Relaxed surfaces of InSnIr (F-43m)

Miller indices refer to the conventional cell with roughly a = 6.3 Å. A slab's termination, or an adsorbate's site, needn't be the most stable one. Unless it was free, the lattice is the bulk crystal's, which may come from another functional.

A (111) slab (2 In, 2 Ir and 2 Sn atoms), relaxed in RPBE with the first 3 atoms held:
6
Lattice="4.5715 0 0 -2.2858 3.9591 0 0 0 19.939" pbc="T T F"
Sn 0 2.639 5.908
Ir 2.286 1.32 6.853
In 0 0 7.786
Sn 2.286 1.32 9.623
Ir 0 0 10.521
In 0 2.639 11.545

A (111) slab with C added as an adsorbate (1 C, 6 In, 6 Ir and 6 Sn atoms), relaxed in RPBE with the first 9 atoms held:
19
Lattice="0 7.9181 0 -6.8573 3.9591 0 0 0 19.939" pbc="T T F"
Sn -4.572 2.639 5.908
Sn 0 2.639 5.908
Sn -2.286 6.598 5.908
Ir -2.286 1.32 6.853
Ir -4.572 5.279 6.853
Ir 0 5.279 6.853
In 0 0 7.786
In -2.286 3.959 7.786
In -4.572 7.918 7.786
Sn -2.387 1.391 9.581
Sn -4.408 5.373 9.606
Sn -6.846 9.115 9.581
Ir -2.232 3.944 10.585
Ir -0.576 7.586 10.561
Ir -4.558 7.972 10.585
C -5.942 4.487 11.156
In -4.441 2.62 11.721
In -6.809 6.721 11.721
In -2.661 6.382 11.964

A (111) slab with C added as an adsorbate (1 C, 6 In, 6 Ir and 6 Sn atoms), relaxed in RPBE with the first 9 atoms held:
19
Lattice="0 7.9181 0 -6.8573 3.9591 0 0 0 19.939" pbc="T T F"
Sn -4.572 2.639 5.908
Sn 0 2.639 5.908
Sn -2.286 6.598 5.908
Ir -2.286 1.32 6.853
Ir -4.572 5.279 6.853
Ir 0 5.279 6.853
In 0 0 7.786
In -2.286 3.959 7.786
In -4.572 7.918 7.786
Sn -2.282 1.317 9.577
Sn -4.585 5.237 9.621
Sn -6.828 9.27 9.621
Ir -2.276 3.972 10.545
Ir -4.578 7.903 10.545
Ir -6.852 3.956 10.784
In -0.009 2.765 11.56
In -2.399 6.543 11.56
In -4.115 2.376 11.88
C -6.078 3.509 12.302

A (111) slab with C added as an adsorbate (1 C, 6 In, 6 Ir and 6 Sn atoms), relaxed in RPBE with the first 9 atoms held:
19
Lattice="0 7.9181 0 -6.8573 3.9591 0 0 0 19.939" pbc="T T F"
Sn -4.572 2.639 5.908
Sn 0 2.639 5.908
Sn -2.286 6.598 5.908
Ir -2.286 1.32 6.853
Ir -4.572 5.279 6.853
Ir 0 5.279 6.853
In 0 0 7.786
In -2.286 3.959 7.786
In -4.572 7.918 7.786
Sn -2.272 1.312 9.615
Sn -4.586 5.271 9.615
Sn 0 5.295 9.615
Ir -2.286 3.959 10.563
Ir -4.572 7.918 10.563
Ir 0 0 10.744
In -4.393 2.537 11.628
In 0 2.845 11.628
In -2.464 6.496 11.628
C 0 0 12.5

A (111) slab (6 In, 6 Ir and 6 Sn atoms), relaxed in RPBE with the first 9 atoms held:
18
Lattice="0 7.9181 0 -6.8573 3.9591 0 0 0 19.939" pbc="T T F"
Sn -4.572 2.639 5.908
Sn 0 2.639 5.908
Sn -2.286 6.598 5.908
Ir -2.286 1.32 6.853
Ir -4.572 5.279 6.853
Ir 0 5.279 6.853
In 0 0 7.786
In -2.286 3.959 7.786
In -4.572 7.918 7.786
Sn -4.578 5.275 9.614
Sn -0.007 5.275 9.614
Sn -2.292 9.234 9.614
Ir -2.293 3.954 10.522
Ir -4.579 7.914 10.522
Ir -0.009 7.913 10.521
In -0.008 2.633 11.563
In -2.297 6.592 11.567
In -4.581 10.554 11.563

A (111) slab with CH3 added as an adsorbate (1 C, 3 H, 6 In, 6 Ir and 6 Sn atoms), relaxed in RPBE with the first 9 atoms held:
22
Lattice="0 7.9181 0 -6.8573 3.9591 0 0 0 19.939" pbc="T T F"
In -4.572 2.639 5.854
In 0 2.639 5.854
In -2.286 6.598 5.854
Ir 0 0 6.853
Ir -2.286 3.959 6.853
Ir -4.572 7.918 6.853
Sn -2.286 1.32 7.786
Sn -4.572 5.279 7.786
Sn 0 5.279 7.786
In -2.292 3.962 9.626
In -4.569 7.921 9.625
In -0.001 7.913 9.626
Ir -2.282 1.323 10.491
Ir -4.579 5.283 10.493
Ir -0.001 5.272 10.492
Sn -4.573 2.64 11.468
Sn -0.002 2.64 11.488
Sn -2.287 6.598 11.468
C -0.025 2.643 13.705
H -0.926 3.168 14.041
H -0.036 1.604 14.055
H -5.984 7.117 14.063

A (111) slab with CH3 added as an adsorbate (1 C, 3 H, 6 In, 6 Ir and 6 Sn atoms), relaxed in RPBE with the first 9 atoms held:
22
Lattice="0 7.9181 0 -6.8573 3.9591 0 0 0 19.939" pbc="T T F"
Sn -4.572 2.639 5.908
Sn 0 2.639 5.908
Sn -2.286 6.598 5.908
Ir -2.286 1.32 6.853
Ir -4.572 5.279 6.853
Ir 0 5.279 6.853
In 0 0 7.786
In -2.286 3.959 7.786
In -4.572 7.918 7.786
Sn -2.267 1.33 9.631
Sn -4.585 5.289 9.632
Sn -6.854 9.219 9.632
Ir -0.001 0.02 10.49
Ir -2.266 3.948 10.492
Ir -4.579 7.914 10.485
In -4.57 2.646 11.52
In -2.281 6.595 11.52
In -0.009 2.635 11.709
C -6.723 6.641 13.927
H -5.807 6.121 14.227
H -6.686 7.686 14.255
H -0.74 2.183 14.359
